Relaxed crystal structures

Na4MnO4 (P-1), relaxed in r2SCAN:
{"group": "P-1", "cell": {"a": 5.549, "b": 5.777, "c": 8.491, "alpha": 88.07, "beta": 70.98, "gamma": 67.8}, "sites": [["Na", "2i", 0.0502, 0.2246, 0.4341], ["Na", "2i", 0.2125, 0.2507, 0.0246], ["Na", "2i", 0.2509, 0.7338, 0.1719], ["Na", "2i", 0.4309, 0.268, 0.6138], ["Mn", "2i", 0.3957, 0.7831, 0.754], ["O", "2i", 0.1929, 0.991, 0.6438], ["O", "2i", 0.2549, 0.6086, 0.9109], ["O", "2i", 0.3241, 0.4706, 0.3822], ["O", "2i", 0.4483, 0.0206, 0.199]]}

Li8Mn4O11 (P1), relaxed in r2SCAN:
{"group": "P1", "cell": {"a": 4.926, "b": 5.017, "c": 8.542, "alpha": 73.27, "beta": 84.35, "gamma": 80.57}, "sites": [["Li", "1a", 0, 0, 0], ["Li", "1a", 0.004, 0.718, 0.3171], ["Li", "1a", 0.2613, 0.4681, 0.0787], ["Li", "1a", 0.4912, 0.8856, 0.1446], ["Li", "1a", 0.5035, 0.5449, 0.4851], ["Li", "1a", 0.5435, 0.1942, 0.8088], ["Li", "1a", 0.7537, 0.966, 0.5633], ["Li", "1a", 0.986, 0.4034, 0.621], ["Mn", "1a", 0.2522, 0.8098, 0.7317], ["Mn", "1a", 0.2586, 0.1335, 0.4002], ["Mn", "1a", 0.746, 0.6288, 0.8987], ["Mn", "1a", 0.7577, 0.2945, 0.2301], ["O", "1a", 0.1158, 0.0967, 0.2034], ["O", "1a", 0.1468, 0.7811, 0.5267], ["O", "1a", 0.3668, 0.8436, 0.9273], ["O", "1a", 0.3596, 0.1782, 0.5947], ["O", "1a", 0.4005, 0.4711, 0.2791], ["O", "1a", 0.6144, 0.9587, 0.3482], ["O", "1a", 0.6126, 0.5854, 0.7073], ["O", "1a", 0.6547, 0.2697, 0.0259], ["O", "1a", 0.8661, 0.64, 0.1015], ["O", "1a", 0.8902, 0.9636, 0.7818], ["O", "1a", 0.8978, 0.3343, 0.4213]]}
